Relaxed structures from a DFT study of Al3Ti (I4/mmm)

They can include metastable forms and reference structures, such as a clean host or a free molecule. Learned potentials proposed many of the starting structures, and made any amorphous part.

A crystal (Al3Ti), relaxed in rev-vdW-DF2:
4
Lattice="-3.8332 0 0 0 3.8332 0 1.9166 -1.9166 -4.3049" pbc="T T T"
Al -1.917 0 -2.152
Al 0 1.917 -2.152
Ti 0 0 0
Al -1.917 1.917 0

A crystal (Al3Ti), relaxed in r2SCAN+rVV10:
4
Lattice="-3.8187 0 0 0 3.8187 0 1.9093 -1.9093 -4.2757" pbc="T T T"
Al -1.909 0 -2.138
Al 0 1.909 -2.138
Ti 0 0 0
Al -1.909 1.909 0

A crystal (Al3Ti), relaxed in optB88-vdW:
4
Lattice="-3.8396 0 0 0 3.8396 0 1.9198 -1.9198 -4.3174" pbc="T T T"
Al -1.92 0 -2.159
Al 0 1.92 -2.159
Ti 0 0 0
Al -1.92 1.92 0

A crystal (Al3Ti), relaxed in RPBE:
4
Lattice="-3.8738 0 0 0 3.8738 0 1.9369 -1.9369 -4.3391" pbc="T T T"
Al -1.937 0 -2.17
Al 0 1.937 -2.17
Ti 0 0 0
Al -1.937 1.937 0
